Relaxed crystal structures

Sc2SnO5 (Cmc21), relaxed in r2SCAN:
{"group": "Cmc2_1", "cell": {"a": 3.94, "b": 10.388, "c": 10.419}, "sites": [["Sc", "4a", 0, 0.1387, 0], ["Sc", "4a", 0, 0.1869, 0.316], ["Sn", "4a", 0, 0.136, 0.6282], ["O", "4a", 0, 0.0487, 0.182], ["O", "4a", 0, 0.0477, 0.4515], ["O", "4a", 0, 0.2322, 0.809], ["O", "4a", 0, 0.2981, 0.4977], ["O", "4a", 0, 0.3093, 0.1377]]}
